Relaxed structures from a DFT study of one Cs atom on free-standing graphene with a divacancy whose 4 rim atoms are replaced by N

They can include metastable forms and reference structures, such as a clean host or a free molecule. Learned potentials proposed many of the starting structures, and made any amorphous part.

A slab (C66CsN4, net moment 1 μB), relaxed in r2SCAN+rVV10:
71
Lattice="14.7285 0 0 -7.3642 12.7552 0 0 0 14" pbc="T T F"
C 5.541 2.487 5.843
C 3.078 3.917 5.818
C 5.537 3.899 5.814
C 7.998 3.886 5.849
C 1.851 4.625 5.818
C 4.305 4.61 5.795
C 6.767 4.597 5.817
C -0.619 6.043 5.843
C 1.838 6.035 5.795
C 4.296 6.023 5.775
C 6.756 6.011 5.802
C 9.214 6.008 5.848
C 0.606 6.745 5.814
C 3.066 6.733 5.775
C 5.524 6.721 5.779
C 7.981 6.713 5.824
C 3.056 8.146 5.779
C 5.511 8.131 5.788
C 7.966 8.131 5.841
C 0.595 8.16 5.817
C 4.284 8.839 5.788
C 6.734 8.835 5.831
C -0.636 8.87 5.849
C 1.825 8.857 5.801
C 1.821 10.27 5.824
C 4.282 10.251 5.831
C 0.593 10.985 5.848
C 3.056 10.965 5.841
C 9.217 0.342 5.877
C 4.286 0.38 5.902
C 6.749 0.356 5.868
C 4.306 1.791 5.869
C 6.768 1.771 5.857
C 9.242 1.756 5.891
C 10.498 2.442 5.923
C 3.079 2.505 5.867
C 8.008 2.469 5.864
C -1.816 3.903 5.902
C 0.628 3.921 5.867
C 10.464 3.872 5.895
C -0.604 4.625 5.869
C 9.23 4.585 5.862
C 11.677 4.601 5.887
C -3.068 6.024 5.868
C -1.852 6.748 5.857
C 10.43 6.732 5.863
C -4.315 8.155 5.877
C -1.868 8.171 5.864
C -3.102 8.884 5.891
C 9.178 8.853 5.882
C 6.766 10.248 5.913
C -3.137 10.314 5.923
C -0.647 10.287 5.862
C -1.881 11 5.895
C 5.49 10.985 5.913
C -1.856 12.414 5.887
C 0.613 12.4 5.863
C 3.076 12.376 5.882
C 11.71 0.275 5.957
N 1.874 0.438 6.045
C 11.74 1.725 5.977
N -0.56 1.843 6.045
C 1.872 1.772 5.956
C 0.597 2.508 5.956
C 12.981 2.477 5.976
C -5.619 10.28 5.956
N 7.921 10.915 6.007
C -4.378 11.031 5.976
N 5.49 12.319 6.008
C -4.348 12.481 5.976
Cs 7.351 12.735 8.225

A slab (C66N4), relaxed in r2SCAN+rVV10:
70
Lattice="14.7285 0 0 -7.3642 12.7552 0 0 0 14" pbc="T T F"
C 11.712 0.275 6.932
C 7.966 8.135 6.949
C 4.285 8.846 6.948
C 6.741 8.841 6.931
C -5.62 10.282 6.934
C 4.284 10.26 6.927
C 6.784 10.265 6.874
N 7.928 10.925 6.853
C 3.059 10.968 6.942
C 5.496 11.009 6.873
N 5.494 12.33 6.852
C 9.218 0.343 6.975
C 4.284 0.379 7.035
C 6.751 0.356 6.998
C 11.741 1.725 6.998
C 4.303 1.789 7.039
C 6.769 1.772 7.002
C 9.243 1.753 6.984
C 10.503 2.44 6.997
C 5.541 2.487 7.016
C 8.009 2.467 6.993
C -1.817 3.901 7.04
C 3.076 3.91 7.029
C 5.536 3.896 7.005
C 7.998 3.885 6.995
C 10.467 3.874 7.008
C -0.604 4.622 7.043
C 1.846 4.621 7.029
C 4.302 4.608 7.006
C 6.769 4.596 6.992
C 9.232 4.586 6.997
C 11.677 4.601 7.016
C -3.07 6.025 7.005
C -0.619 6.044 7.019
C 1.837 6.031 7.006
C 4.295 6.024 6.987
C 6.758 6.013 6.977
C 9.214 6.007 6.988
C -1.852 6.75 7.006
C 0.603 6.744 7.005
C 3.067 6.733 6.986
C 5.524 6.725 6.971
C 7.981 6.712 6.971
C 10.431 6.731 6.992
C 3.06 8.149 6.968
C 5.516 8.136 6.95
C -4.315 8.156 6.981
C -1.87 8.171 6.995
C 0.593 8.161 6.989
C -3.106 8.883 6.987
C -0.637 8.871 6.991
C 1.826 8.861 6.972
C 9.178 8.855 6.956
C -3.141 10.317 6.996
C -0.647 10.29 6.991
C 1.82 10.269 6.963
C -4.379 11.032 6.998
C -1.881 11.003 7.003
C 0.592 10.985 6.979
C -1.856 12.414 7.009
C 0.611 12.401 6.984
C 3.077 12.378 6.95
N 1.868 0.427 7.147
C 1.866 1.748 7.12
N -0.567 1.832 7.148
C 0.578 2.491 7.121
C 3.078 2.496 7.055
C 12.982 2.475 7.064
C 0.621 3.915 7.056
C -4.35 12.482 7.062
